Relaxed point defects in MgAl2SiN4 (Pmn21)

Each is one defect in a periodic cell, named by the atoms that it adds and removes. Nearby atoms may have rearranged, and its site needn't be the most stable one. Unless it was free, the lattice is the bulk crystal's, which may come from another functional.

Al in place of one N atom (Al17Mg8N31Si8, charge +2), loosely relaxed in r2SCAN:
64
Lattice="6.3249 5.3306 -4.9824 6.3249 -5.3306 -4.9824 -6.3249 5.3306 -4.9824" pbc="T T T"
N 6.338 4.27 -13.179
Al 7.905 3.511 -12.432
Al 4.734 3.616 -12.45
Si 3.2 6.309 -12.437
Al 1.299 1.844 -10.932
N 9.487 1.137 -10.673
N 1.383 3.672 -10.702
N 3.162 6.422 -10.696
N 3.06 1.13 -10.564
N 7.707 3.529 -10.558
N 4.885 3.56 -10.564
N 1.404 8.88 -10.538
N 6.315 0.769 -10.365
Al 4.793 1.787 -9.997
Mg 3.145 4.515 -9.97
Al 1.568 7.099 -9.958
Al 7.898 1.771 -9.935
Si 6.313 4.327 -9.941
Si -0.007 4.424 -9.947
Si -0.003 9.691 -9.946
Al 2.464 1.927 -8.789
N 6.312 -1.03 -8.214
N 6.293 4.095 -8.203
N -0.035 4.353 -8.196
N 4.334 1.749 -8.076
N 8.102 1.779 -8.063
N 1.744 7.092 -8.077
N 9.538 -0.707 -7.959
N -1.694 1.795 -8.044
N -1.793 7.142 -7.994
N 3.253 -1.001 -7.788
N 3.203 4.645 -7.823
Al 7.945 -1.561 -7.581
Mg 0.12 0.878 -7.484
Mg 6.281 0.91 -7.516
Al 1.554 3.765 -7.453
Mg -0.012 6.255 -7.496
Al 4.831 -1.859 -7.422
Al 4.681 3.533 -7.417
Al 7.908 3.526 -7.419
Al -1.569 3.577 -7.447
Si -3.137 6.262 -7.413
Si 3.171 6.348 -7.433
Si 3.137 0.59 -7.19
N 1.404 3.532 -5.559
N 4.914 3.506 -5.556
N -1.41 3.567 -5.579
N 6.255 -4.613 -5.513
N 4.965 -1.812 -5.546
N 3.175 0.973 -5.509
N 6.298 0.794 -5.403
N 0.013 0.747 -5.297
Mg 3.19 4.51 -5.08
Al -1.592 1.79 -4.994
Si -0.024 4.384 -4.962
Al 4.76 -3.569 -4.943
Mg 3.168 -1 -4.915
Al 1.57 1.76 -4.909
Al 4.759 1.762 -4.9
Mg -3.176 4.429 -4.935
N -1.757 1.777 -3.122
N 1.693 1.8 -2.9
N 3.146 -0.754 -2.826
Mg -0.149 0.695 -2.773

Al in place of one N atom (Al17Mg8N31Si8, charge +4), loosely relaxed in r2SCAN:
64
Lattice="6.3249 5.3306 -4.9824 6.3249 -5.3306 -4.9824 -6.3249 5.3306 -4.9824" pbc="T T T"
N 6.276 4.193 -13.179
Al 7.881 3.545 -12.473
Al 4.748 3.554 -12.388
N 9.446 1.303 -10.792
N 3.131 6.305 -10.762
N 3.123 1.038 -10.708
N 7.672 3.569 -10.584
N 1.313 8.832 -10.596
N 1.394 3.477 -10.518
N 4.857 3.523 -10.534
N 6.304 0.716 -10.399
Al 7.839 1.788 -9.978
Al 1.551 7.061 -10.021
Al 1.546 1.709 -9.941
Al 4.709 1.703 -9.941
Si -0.008 4.321 -9.931
Si 6.277 4.263 -9.903
Mg 3.109 4.43 -9.922
N 6.273 -1.109 -8.2
N -0.037 4.228 -8.186
N 6.278 4.25 -8.183
N -1.9 7.142 -8.191
N 1.706 7.121 -8.154
N -1.822 1.735 -8.108
N 8.043 1.738 -8.113
N 4.522 1.755 -8.051
N 9.423 -0.913 -8.029
N 1.709 1.745 -8.034
N 3.12 -0.769 -7.865
Mg -0.073 0.82 -7.783
N 3.114 4.588 -7.773
Mg 6.304 0.821 -7.579
Al 4.69 -1.775 -7.472
Si 9.432 0.879 -7.538
Al -1.627 3.514 -7.492
Al 1.53 3.518 -7.464
Al 4.689 3.519 -7.473
Al 7.882 3.507 -7.478
Mg -0.038 6.182 -7.544
Si 3.113 6.367 -7.535
Al 7.768 -1.773 -7.371
Si 3.12 0.928 -7.437
N 4.917 -1.775 -5.597
N 3.093 1.107 -5.643
N -1.394 3.505 -5.618
N 6.377 0.668 -5.462
N 1.469 3.437 -5.502
N 4.766 3.464 -5.524
Mg 3.128 4.744 -5.544
N 6.261 -4.619 -5.366
Al 1.254 1.503 -5.149
Al 4.872 1.595 -5.117
Al 4.717 -3.521 -4.999
Mg 3.138 -0.918 -5.033
Al -1.728 1.801 -5.013
Si 6.253 4.314 -4.954
Mg -3.214 4.423 -5.026
Si -0.01 4.337 -4.945
Al 3.028 2.8 -4.223
N -1.77 1.774 -3.168
N 1.735 1.778 -3.194
N 3.12 -0.816 -2.915
Si 3.107 0.849 -2.461
Mg -0.054 0.854 -2.49

Al in place of one N atom (Al17Mg8N31Si8, charge +6), loosely relaxed in r2SCAN:
64
Lattice="6.3249 5.3306 -4.9824 6.3249 -5.3306 -4.9824 -6.3249 5.3306 -4.9824" pbc="T T T"
N 6.289 4.255 -13.141
Al 4.719 3.538 -12.421
Al 7.856 3.514 -12.423
Al 1.362 1.636 -10.806
N 3.139 6.702 -10.77
N 9.477 0.995 -10.735
N 3.143 1.135 -10.573
N 7.649 3.507 -10.566
N 4.759 3.457 -10.459
Mg 3.183 4.838 -10.493
N 1.347 8.909 -10.54
N 6.422 0.666 -10.437
N 1.547 3.476 -10.434
Al 4.919 1.579 -10.094
Al 7.917 1.743 -9.998
Si 0.022 4.332 -9.886
Si 6.271 4.297 -9.891
Al 1.535 7.166 -9.941
Si -0.044 9.683 -9.915
Al 3.106 2.865 -9.329
N 4.293 1.821 -8.152
N 6.263 4.127 -8.171
N 6.306 -1.047 -8.127
N -1.761 1.822 -8.126
N 8.055 1.815 -8.137
N 0.027 4.197 -8.145
N 1.727 7.079 -8.078
N 3.128 4.421 -8.022
N -1.795 7.106 -8.015
N 3.144 -0.845 -7.865
N 9.489 -0.695 -7.733
Mg -0.026 6.206 -7.589
Al 7.917 -1.698 -7.495
Mg 6.398 0.885 -7.456
Si 9.467 1.097 -7.508
Si 3.134 6.292 -7.491
Al 4.766 -1.85 -7.429
Mg -0.199 0.785 -7.419
Al 7.886 3.547 -7.424
Al -1.593 3.551 -7.418
Si -3.132 6.235 -7.415
Al 4.733 3.557 -7.331
Si 3.426 0.662 -7.231
Al 1.522 3.982 -7.167
N 4.973 -1.817 -5.569
N 3.132 0.998 -5.623
N 6.216 -4.643 -5.47
N 4.868 3.487 -5.504
N -1.377 3.593 -5.547
N 6.324 0.718 -5.353
N 1.451 3.486 -5.42
N -0.051 0.714 -5.316
Al 4.731 -3.59 -5.006
Al -1.594 1.852 -4.969
Mg -3.201 4.421 -5.009
Mg 3.134 -1.006 -4.92
Al 1.531 1.692 -4.871
Al 4.758 1.735 -4.898
Si 0.001 4.346 -4.882
Mg 3.206 4.479 -4.861
N -1.807 1.763 -3.12
N 1.679 1.743 -2.865
N 3.152 -0.768 -2.824
Mg -0.173 0.722 -2.702

Al in place of one N atom (Al17Mg8N31Si8, charge -2), loosely relaxed in r2SCAN:
64
Lattice="6.3249 5.3306 -4.9824 6.3249 -5.3306 -4.9824 -6.3249 5.3306 -4.9824" pbc="T T T"
N 6.307 4.124 -13.296
Al 4.768 3.546 -12.398
Al 7.847 3.546 -12.398
Si 3.169 6.303 -12.426
N 3.144 1 -10.694
N 9.47 0.999 -10.694
N 3.032 6.479 -10.695
N 1.4 3.615 -10.56
N 1.394 8.866 -10.601
N 4.873 3.313 -10.544
N 7.743 3.315 -10.543
N 6.307 0.699 -10.363
Al 1.61 1.821 -10.075
Mg 3.265 4.521 -10.04
Al 4.714 1.621 -9.928
Al 7.9 1.621 -9.928
Si 6.307 4.114 -9.903
Si -0.018 4.394 -9.922
Al 1.499 7.113 -9.935
N 6.307 -1.1 -8.183
N -1.876 1.853 -8.218
N 1.84 1.852 -8.218
N -0.018 4.24 -8.178
Mg -0.017 0.883 -8.106
N 4.563 1.706 -8.067
N 8.051 1.707 -8.068
N 6.307 4.072 -8.131
N -1.749 7.09 -8.069
N 1.712 7.09 -8.069
N 3.162 4.569 -7.927
N 3.09 -0.752 -7.833
N 9.524 -0.752 -7.832
Mg 6.308 0.85 -7.481
Al -1.622 3.547 -7.467
Al 1.585 3.547 -7.468
Al 4.69 3.495 -7.483
Al 7.924 3.495 -7.482
Mg -0.018 6.174 -7.468
Al 4.695 -1.72 -7.432
Al 7.92 -1.72 -7.433
Si 3.121 0.971 -7.444
Si -3.146 6.264 -7.44
Si 3.11 6.262 -7.44
Al -0.019 0.782 -5.734
N 3.257 1.147 -5.713
N 4.889 -1.717 -5.577
N 4.895 3.535 -5.619
N -1.503 3.662 -5.564
N 1.469 3.662 -5.565
N 6.307 -4.556 -5.356
N 6.307 0.761 -5.374
Al 4.678 -3.511 -5.093
Mg 3.027 -0.811 -5.056
Al 4.79 1.782 -4.952
Si -0.017 4.342 -4.953
Si 6.307 4.34 -5.045
Mg -3.256 4.477 -4.963
Mg 3.22 4.477 -4.963
Al -1.782 1.903 -4.889
Al 1.745 1.901 -4.892
Mg -0.018 0.841 -2.961
N -1.868 1.86 -2.988
N 1.832 1.86 -2.989
N 3.127 -0.76 -2.944

Al in place of one N atom (Al17Mg8N31Si8, charge -4), loosely relaxed in r2SCAN:
64
Lattice="6.3249 5.3306 -4.9824 6.3249 -5.3306 -4.9824 -6.3249 5.3306 -4.9824" pbc="T T T"
N 6.312 4.093 -13.251
Al 4.768 3.518 -12.385
Al 7.87 3.549 -12.376
Si 3.201 6.343 -12.378
N 9.497 0.982 -10.682
N 3.048 6.563 -10.659
N 3.312 0.91 -10.553
N 1.412 3.692 -10.597
N 1.377 8.889 -10.573
N 7.782 3.327 -10.522
N 4.927 3.362 -10.537
N 6.337 0.757 -10.341
Al 1.622 1.787 -10.299
Mg 3.263 4.549 -10.137
Al 7.936 1.63 -9.917
Al 4.787 1.67 -9.879
Si 6.351 4.166 -9.896
Al 1.484 7.135 -9.908
N 1.869 1.864 -8.325
N -0.045 4.27 -8.254
N 6.336 -1.11 -8.242
N -1.85 1.875 -8.184
Mg 0.024 0.9 -8.074
N 6.319 4.072 -8.126
N 4.605 1.734 -8.043
N 8.077 1.715 -8.048
N 3.21 4.595 -8.009
N -1.794 7.05 -8.012
N 1.72 7.085 -8.042
N 3.106 -0.764 -7.848
N 9.62 -0.684 -7.687
Al 8.011 -1.861 -7.584
Al 1.598 3.583 -7.647
Al 4.727 -1.721 -7.46
Mg 6.336 0.823 -7.477
Si 3.127 0.987 -7.503
Al 4.698 3.515 -7.467
Al 7.923 3.504 -7.454
Al -1.595 3.564 -7.48
Mg -0.014 6.158 -7.448
Si 3.136 6.253 -7.44
Si -3.148 6.19 -7.286
N 3.267 1.13 -5.786
N 1.408 3.837 -5.849
N 4.888 -1.716 -5.606
Al 0.202 0.887 -5.644
N -1.472 3.65 -5.596
N 4.884 3.566 -5.604
N 6.278 0.815 -5.371
N 6.246 -4.577 -5.246
Al 4.693 -3.511 -5.061
Si 6.314 -0.908 -4.997
Mg 3.031 -0.757 -5.042
Si 0.006 4.375 -5.024
Si 6.282 4.356 -5.002
Al 4.708 1.824 -4.922
Al -1.714 1.888 -4.913
Al 1.939 2.224 -4.881
Mg -3.218 4.413 -4.932
Mg 3.156 4.434 -4.856
Mg -0.007 0.835 -2.978
N -1.853 1.861 -3.003
N 3.138 -0.791 -2.919
N 1.666 1.626 -2.289

Al in place of one N atom (Al17Mg8N31Si8, charge +3, atomic moments summing to 0.4 μB), loosely relaxed in r2SCAN:
64
Lattice="6.3249 5.3306 -4.9824 6.3249 -5.3306 -4.9824 -6.3249 5.3306 -4.9824" pbc="T T T"
N 6.277 4.205 -13.173
Al 7.877 3.523 -12.463
Al 4.741 3.552 -12.39
N 9.474 1.275 -10.799
N 3.158 6.321 -10.762
N 3.121 1.061 -10.711
N 7.705 3.471 -10.595
N 1.328 8.834 -10.58
N 1.399 3.495 -10.516
N 4.901 3.534 -10.534
N 6.31 0.726 -10.395
Al 7.863 1.749 -9.975
Al 1.574 7.059 -10.022
Al 1.54 1.721 -9.943
Al 4.721 1.724 -9.946
Si -0.007 4.331 -9.93
Si 6.368 4.286 -9.901
Mg 3.147 4.439 -9.932
N 6.268 -1.105 -8.2
N -0.038 4.233 -8.185
N 6.285 4.197 -8.157
N -1.917 7.138 -8.196
N 1.711 7.102 -8.156
N -1.829 1.75 -8.119
N 4.513 1.741 -8.052
N 8.047 1.72 -8.103
N 9.421 -0.92 -8.031
N 1.702 1.749 -8.048
N 3.107 -0.768 -7.846
N 3.123 4.575 -7.783
Mg -0.088 0.839 -7.703
Mg 6.3 0.823 -7.581
Al 4.687 -1.779 -7.478
Si 9.442 0.874 -7.533
Al -1.639 3.536 -7.487
Al 1.528 3.516 -7.45
Al 4.697 3.502 -7.477
Al 7.883 3.493 -7.467
Mg -0.04 6.186 -7.535
Si 3.129 6.355 -7.547
Al 7.765 -1.775 -7.374
Si 3.103 0.933 -7.431
N 4.916 -1.766 -5.597
N 3.067 1.129 -5.64
N -1.448 3.609 -5.616
N 6.378 0.679 -5.459
N 1.469 3.462 -5.497
N 4.782 3.459 -5.529
Mg 3.154 4.727 -5.536
N 6.266 -4.617 -5.378
Al 1.114 1.444 -5.144
Al 4.865 1.599 -5.113
Al -1.645 1.844 -5.068
Al 4.725 -3.518 -5.002
Mg 3.109 -0.91 -5.047
Si -0.021 4.351 -4.95
Mg -3.226 4.453 -5.002
Si 6.26 4.32 -4.95
Al 2.965 2.752 -4.265
N -1.769 1.779 -3.19
N 1.705 1.775 -3.182
N 3.103 -0.811 -2.928
Mg -0.069 0.819 -2.508
Si 3.088 0.851 -2.462

Al in place of one N atom (Al17Mg8N31Si8, charge +1, atomic moments summing to 0.4 μB), loosely relaxed in r2SCAN:
64
Lattice="6.3249 5.3306 -4.9824 6.3249 -5.3306 -4.9824 -6.3249 5.3306 -4.9824" pbc="T T T"
N 6.329 4.283 -13.202
Al 4.733 3.612 -12.46
Al 7.897 3.531 -12.445
Si 3.202 6.304 -12.44
Al 1.347 1.781 -10.801
N 3.144 1.077 -10.664
N 9.478 1.15 -10.675
N 1.389 3.662 -10.711
N 3.168 6.421 -10.699
N 7.696 3.531 -10.571
N 4.879 3.56 -10.571
N 1.407 8.882 -10.549
N 6.309 0.78 -10.349
Al 4.753 1.78 -9.997
Mg 3.132 4.501 -9.974
Al 1.574 7.103 -9.964
Al 7.888 1.776 -9.936
Si 6.304 4.329 -9.945
Si 0.015 4.412 -9.943
Al 2.337 1.946 -8.666
N 6.3 -1.024 -8.192
N 6.288 4.095 -8.211
N -0.022 4.361 -8.182
N -1.687 1.785 -8.054
N 4.306 1.751 -8.084
N 8.103 1.779 -8.065
N 1.742 7.108 -8.081
N 9.53 -0.713 -7.953
N -1.77 7.149 -8.026
N 3.25 -0.986 -7.77
N 3.2 4.671 -7.824
Al 7.937 -1.61 -7.575
Mg 0.148 0.891 -7.494
Mg 6.274 0.913 -7.521
Al -1.565 3.576 -7.458
Mg -0.013 6.263 -7.485
Al 4.828 -1.849 -7.407
Al 4.663 3.538 -7.428
Al 7.914 3.534 -7.432
Al 1.562 3.773 -7.38
Si -3.12 6.254 -7.447
Si 3.173 6.364 -7.438
Si 3.122 0.61 -7.156
N 4.906 3.485 -5.571
N -1.403 3.572 -5.583
N 4.974 -1.816 -5.533
N 3.197 0.95 -5.472
N 1.413 3.573 -5.491
N 6.316 0.787 -5.409
N 0.012 0.75 -5.3
Mg 3.206 4.521 -5.062
Al 4.772 -3.581 -4.961
Al -1.589 1.796 -4.997
Si 6.308 4.362 -4.996
Mg 3.171 -1.021 -4.93
Al 4.776 1.75 -4.905
Al 1.584 1.765 -4.916
Si -0.029 4.398 -4.935
Mg -3.176 4.459 -4.93
N -1.759 1.797 -3.131
N 3.154 -0.775 -2.868
N 1.705 1.787 -2.918
Mg -0.133 0.716 -2.769
N -0.133 0.675 -0.639

Al in place of one N atom (Al17Mg8N31Si8, charge +5, atomic moments summing to 0.4 μB), loosely relaxed in r2SCAN:
64
Lattice="6.3249 5.3306 -4.9824 6.3249 -5.3306 -4.9824 -6.3249 5.3306 -4.9824" pbc="T T T"
N 6.277 4.19 -13.174
Al 7.883 3.543 -12.488
Al 4.757 3.555 -12.38
N 9.443 1.313 -10.798
N 3.115 6.303 -10.765
N 3.114 1.033 -10.719
N 7.673 3.575 -10.587
N 1.308 8.83 -10.595
N 1.395 3.476 -10.523
N 4.833 3.496 -10.525
N 6.301 0.721 -10.404
Al 7.848 1.763 -9.974
Al 1.533 7.057 -10.021
Al 1.55 1.716 -9.946
Al 4.691 1.663 -9.936
Si -0.006 4.319 -9.933
Mg 3.097 4.432 -9.915
Si 6.261 4.076 -9.845
N 6.274 -1.107 -8.202
N -0.035 4.228 -8.189
N 6.273 4.247 -8.167
N -1.892 7.144 -8.184
N 1.707 7.12 -8.158
N -1.828 1.741 -8.11
N 8.04 1.74 -8.115
N 4.524 1.754 -8.052
N 9.432 -0.906 -8.021
N 1.712 1.747 -8.026
N 3.119 -0.772 -7.866
Mg -0.074 0.83 -7.891
N 3.116 4.59 -7.773
Mg 6.304 0.819 -7.574
Al 4.695 -1.767 -7.467
Si 9.433 0.882 -7.541
Al -1.623 3.519 -7.504
Al 1.53 3.526 -7.469
Al 4.667 3.51 -7.452
Al 7.9 3.502 -7.465
Mg -0.035 6.179 -7.548
Si 3.109 6.363 -7.537
Al 7.77 -1.766 -7.375
Si 3.125 0.923 -7.442
N 3.11 1.103 -5.65
N 4.918 -1.772 -5.599
N -1.391 3.517 -5.625
N 6.378 0.662 -5.466
N 1.475 3.461 -5.506
N 4.756 3.461 -5.511
Mg 3.135 4.757 -5.545
N 6.257 -4.619 -5.35
Al 1.345 1.572 -5.151
Al 4.881 1.585 -5.109
Al 4.709 -3.51 -5.003
Mg 3.147 -0.919 -5.031
Al -1.837 1.875 -4.987
Si 6.249 4.307 -4.951
Mg -3.234 4.437 -5.027
Si -0.007 4.344 -4.941
Al 3.078 2.834 -4.205
N -1.765 1.772 -3.165
N 1.741 1.783 -3.216
N 3.12 -0.817 -2.921
Si 3.112 0.845 -2.471
Mg -0.048 0.863 -2.477

Al in place of one N atom (Al17Mg8N31Si8, charge -1, atomic moments summing to 0.4 μB), loosely relaxed in r2SCAN:
64
Lattice="6.3249 5.3306 -4.9824 6.3249 -5.3306 -4.9824 -6.3249 5.3306 -4.9824" pbc="T T T"
N 6.307 4.172 -13.246
Al 4.747 3.523 -12.415
Al 7.867 3.524 -12.415
Si 3.149 6.296 -12.429
N 3.134 1.011 -10.698
N 9.481 1.011 -10.698
N 3.021 6.466 -10.704
N 4.866 3.315 -10.563
N 7.748 3.316 -10.562
N 1.402 3.601 -10.558
N 1.383 8.866 -10.591
N 6.308 0.702 -10.369
Al 1.613 1.822 -10.05
Mg 3.252 4.512 -10.042
Al 4.714 1.622 -9.941
Al 7.9 1.622 -9.94
Si 6.307 4.079 -9.934
Si -0.018 4.386 -9.925
Al 1.492 7.102 -9.945
N 6.307 -1.106 -8.188
N -1.849 1.83 -8.168
N 1.814 1.831 -8.169
N 6.307 4.122 -8.163
N -0.018 4.233 -8.182
Mg -0.017 0.896 -8.116
N 4.565 1.721 -8.079
N 8.049 1.72 -8.079
N -1.754 7.082 -8.08
N 1.718 7.082 -8.08
N 3.168 4.567 -7.928
N 3.097 -0.756 -7.84
N 9.517 -0.757 -7.839
Mg 6.307 0.843 -7.494
Al 4.699 3.506 -7.484
Al 7.914 3.505 -7.484
Al -1.628 3.562 -7.469
Al 1.592 3.562 -7.469
Mg -0.018 6.168 -7.474
Al 4.699 -1.728 -7.435
Al 7.914 -1.728 -7.436
Si 3.141 0.965 -7.447
Si -3.155 6.259 -7.448
Si 3.119 6.259 -7.447
Al -0.019 0.799 -5.668
N 3.27 1.136 -5.721
N 4.887 -1.73 -5.575
N 4.906 3.535 -5.608
N -1.506 3.669 -5.571
N 1.47 3.669 -5.57
N 6.307 -4.553 -5.352
N 6.308 0.75 -5.384
Al 4.676 -3.509 -5.068
Mg 3.037 -0.818 -5.06
Al 4.798 1.771 -4.962
Si -0.018 4.349 -4.956
Si 6.307 4.344 -5.022
Mg -3.259 4.486 -4.972
Mg 3.224 4.486 -4.971
Al -1.827 1.927 -4.906
Al 1.792 1.927 -4.907
N -1.851 1.847 -3.013
N 1.816 1.846 -3.014
N 3.12 -0.765 -2.945
Mg -0.018 0.857 -2.804

Al in place of one N atom (Al17Mg8N31Si8, charge -3, atomic moments summing to 0.4 μB), loosely relaxed in r2SCAN:
64
Lattice="6.3249 5.3306 -4.9824 6.3249 -5.3306 -4.9824 -6.3249 5.3306 -4.9824" pbc="T T T"
N 6.303 4.119 -13.288
Al 4.756 3.527 -12.409
Al 7.857 3.555 -12.391
Si 3.18 6.327 -12.4
N 9.491 0.978 -10.679
N 3.056 6.516 -10.674
N 3.184 0.99 -10.644
N 4.897 3.359 -10.552
N 1.405 3.642 -10.555
N 1.411 8.881 -10.589
N 7.762 3.313 -10.541
N 6.313 0.731 -10.343
Al 1.618 1.826 -10.104
Mg 3.269 4.541 -10.065
Al 7.92 1.621 -9.919
Al 4.74 1.661 -9.924
Si 6.333 4.165 -9.923
Si -0.02 4.42 -9.93
Al 1.504 7.128 -9.919
N 6.331 -1.095 -8.19
N -1.862 1.86 -8.202
N 1.855 1.857 -8.236
N -0.02 4.249 -8.198
Mg -0.01 0.882 -8.061
N 4.578 1.726 -8.076
N 8.061 1.716 -8.053
N 6.324 4.081 -8.148
N 1.728 7.094 -8.053
N 3.178 4.579 -7.954
N -1.725 7.052 -8.014
N 3.105 -0.763 -7.857
N 9.549 -0.713 -7.761
Mg 6.308 0.862 -7.467
Si 3.138 0.966 -7.464
Al 4.707 3.513 -7.496
Al 7.927 3.506 -7.473
Al -1.602 3.552 -7.459
Al 1.591 3.556 -7.503
Al 4.711 -1.724 -7.44
Al 7.952 -1.722 -7.434
Si -3.129 6.244 -7.383
Mg 0.009 6.162 -7.449
Si 3.13 6.259 -7.432
N 3.303 1.087 -5.755
Al 0.174 0.885 -5.669
N 4.942 3.57 -5.655
N 1.431 3.739 -5.653
N 4.898 -1.72 -5.583
N -1.49 3.664 -5.563
N 6.296 0.797 -5.356
N 6.314 -4.545 -5.325
Al 4.694 -3.515 -5.078
Mg 3.033 -0.801 -5.043
Si -0.011 4.365 -4.969
Si 6.322 4.36 -5.041
Mg -3.231 4.465 -4.956
Al 4.734 1.846 -4.921
Al -1.724 1.886 -4.904
Mg 3.223 4.416 -4.922
Al 1.974 2.071 -4.781
Mg 0.006 0.845 -2.966
N -1.849 1.855 -2.989
N 3.14 -0.769 -2.922
N 1.806 1.81 -2.827

Si in place of one N atom (Al16Mg8N31Si9, charge +3), loosely relaxed in r2SCAN:
64
Lattice="6.3249 5.3306 -4.9824 6.3249 -5.3306 -4.9824 -6.3249 5.3306 -4.9824" pbc="T T T"
N 6.341 4.271 -13.174
Al 4.73 3.619 -12.45
Al 7.894 3.494 -12.427
Si 3.186 6.307 -12.438
Al 1.3 1.866 -10.885
N 9.482 1.129 -10.682
N 1.371 3.686 -10.705
N 3.155 6.418 -10.7
N 7.71 3.532 -10.557
N 4.89 3.567 -10.568
N 3.052 1.141 -10.476
N 1.398 8.88 -10.538
N 6.321 0.759 -10.379
Al 4.83 1.802 -10.031
Mg 3.141 4.503 -9.982
Al 1.565 7.097 -9.96
Al 7.901 1.771 -9.943
Si 6.318 4.335 -9.941
Si -0.001 9.696 -9.942
Si 2.557 1.898 -8.766
N 6.312 -1.036 -8.225
N 6.299 4.117 -8.202
N -0.001 4.289 -8.204
N -1.718 1.801 -8.055
N 4.329 1.781 -8.092
N 8.095 1.782 -8.069
N 1.738 7.084 -8.081
N 9.53 -0.712 -7.957
N -1.799 7.133 -7.978
N 3.233 -0.984 -7.799
N 3.212 4.645 -7.839
Al 7.94 -1.569 -7.573
Mg 0.024 0.852 -7.483
Mg 6.312 0.897 -7.511
Al 1.599 3.788 -7.461
Mg -0.01 6.224 -7.516
Al 4.824 -1.859 -7.429
Al 7.903 3.526 -7.416
Al -1.566 3.566 -7.444
Al 4.701 3.576 -7.409
Si -3.153 6.266 -7.422
Si 3.169 6.348 -7.439
Si 3.215 0.588 -7.198
N 4.947 -1.802 -5.552
N 1.41 3.517 -5.588
N 4.911 3.512 -5.552
N -1.41 3.56 -5.582
N 6.261 -4.598 -5.486
N 3.155 0.987 -5.541
N 6.28 0.795 -5.393
N 0.014 0.751 -5.32
Mg 3.188 4.513 -5.067
Al 4.744 -3.564 -4.952
Si 6.309 -0.912 -4.975
Al -1.6 1.783 -4.994
Si -0.023 4.375 -4.974
Mg 3.157 -0.996 -4.906
Al 1.553 1.763 -4.907
Al 4.751 1.771 -4.897
Mg -3.178 4.405 -4.945
N -1.76 1.778 -3.124
N 1.691 1.797 -2.883
N 3.149 -0.745 -2.805
Mg -0.146 0.711 -2.74

Si in place of one N atom (Al16Mg8N31Si9, charge +5), loosely relaxed in r2SCAN:
64
Lattice="6.3249 5.3306 -4.9824 6.3249 -5.3306 -4.9824 -6.3249 5.3306 -4.9824" pbc="T T T"
N 6.278 4.215 -13.166
Al 7.877 3.539 -12.482
Al 4.773 3.565 -12.36
N 9.45 1.303 -10.794
N 3.138 6.308 -10.754
N 3.114 1.046 -10.733
N 7.672 3.546 -10.588
N 1.296 8.83 -10.588
N 1.387 3.477 -10.535
N 4.853 3.515 -10.511
N 6.307 0.709 -10.397
Al 1.534 1.71 -9.964
Al 7.854 1.764 -9.972
Al 1.544 7.059 -10.021
Al 4.696 1.678 -9.933
Si 6.291 4.133 -9.852
Si -0.015 4.318 -9.939
Mg 3.099 4.432 -9.919
N 6.267 -1.113 -8.206
N -0.038 4.23 -8.193
N 6.276 4.244 -8.165
N -1.886 7.143 -8.188
N 1.704 7.118 -8.157
N -1.808 1.733 -8.099
N 8.05 1.737 -8.108
N 1.717 1.753 -8.076
N 9.434 -0.905 -8.009
N 4.52 1.745 -8.032
N 3.112 -0.77 -7.859
Mg -0.047 0.844 -7.751
N 3.106 4.585 -7.769
Mg 6.31 0.817 -7.58
Al 4.686 -1.773 -7.464
Si 3.097 0.925 -7.463
Si 9.446 0.888 -7.529
Al -1.626 3.517 -7.504
Al 1.524 3.509 -7.5
Al 4.672 3.514 -7.458
Al 7.891 3.501 -7.46
Mg -0.031 6.176 -7.546
Si 3.112 6.371 -7.538
Al 7.768 -1.748 -7.38
N 4.906 -1.774 -5.594
N 3.026 1.121 -5.641
N -1.418 3.529 -5.627
Mg 3.101 4.747 -5.583
N 6.372 0.663 -5.472
N 1.452 3.394 -5.501
N 4.736 3.46 -5.5
N 6.257 -4.621 -5.386
Si 1.345 1.593 -5.095
Al 4.873 1.585 -5.126
Al 4.72 -3.526 -4.994
Mg 3.123 -0.935 -5.04
Al -1.766 1.854 -4.998
Mg -3.239 4.434 -5.027
Si -0.042 4.338 -4.943
Si 6.244 4.326 -4.944
Al 3.128 2.872 -4.181
N 1.755 1.793 -3.263
N -1.768 1.775 -3.168
N 3.115 -0.821 -2.933
Si 3.127 0.834 -2.479
Mg -0.058 0.858 -2.5

Si in place of one N atom (Al16Mg8N31Si9, charge +7), loosely relaxed in r2SCAN:
64
Lattice="6.3249 5.3306 -4.9824 6.3249 -5.3306 -4.9824 -6.3249 5.3306 -4.9824" pbc="T T T"
N 6.229 4.251 -13.246
Al 7.813 3.56 -12.499
Al 4.753 3.51 -12.434
N 3.145 1.039 -10.682
N 9.454 1.16 -10.726
N 3.122 6.583 -10.713
N 4.898 3.507 -10.564
N 7.696 3.593 -10.63
N 1.271 8.898 -10.615
Mg 3.221 4.591 -10.55
N 6.311 0.773 -10.267
Al 1.467 1.62 -10.282
N 1.339 3.605 -10.207
Al 4.683 1.764 -9.962
Al 7.89 1.856 -9.985
Si 6.294 4.369 -10.003
Al 1.498 7.14 -9.989
Si 1.852 3.467 -8.617
N 6.325 4.284 -8.262
N -1.773 1.812 -8.121
N 4.467 1.817 -8.088
N 8.092 1.848 -8.13
N 1.721 1.89 -8.107
N -1.804 7.087 -8.103
N 1.648 7.076 -8.106
Al 8.01 -1.8 -8.037
N 6.288 -1.037 -7.863
N 3.058 -0.759 -7.942
N 2.957 4.439 -7.79
N 9.487 -0.721 -7.684
Mg 6.312 1.056 -7.677
Al 4.834 3.563 -7.612
Al 4.546 -1.84 -7.528
Mg -0.057 0.864 -7.549
Si 3.131 0.893 -7.531
Al 7.863 3.597 -7.492
Si 9.439 1.065 -7.44
Si -3.168 6.247 -7.428
Mg -0.06 6.347 -7.362
Si 3.045 6.323 -7.449
Al -1.894 3.425 -7.292
Al 2.809 3.118 -6.253
Si 6.26 -0.855 -5.872
N 3.038 1.242 -5.775
N 4.846 -1.726 -5.665
N 4.681 3.559 -5.667
N 6.286 0.802 -5.535
N -1.327 3.573 -5.532
N 6.184 -4.576 -5.434
N -0.083 0.746 -5.44
Al 4.722 -3.441 -5.021
Mg 3.117 -0.848 -5.039
Al 4.754 1.732 -4.976
Al -1.597 1.755 -4.968
N 1.528 3.574 -5.017
Mg -3.253 4.438 -5.031
Si 6.224 4.385 -5.008
Al 1.411 1.585 -4.806
Si -0.005 4.443 -4.845
Mg 3.414 4.886 -4.663
N -1.865 1.728 -3.131
N 3.149 -0.763 -2.915
N 1.674 1.691 -2.937
Mg -0.147 0.831 -2.525
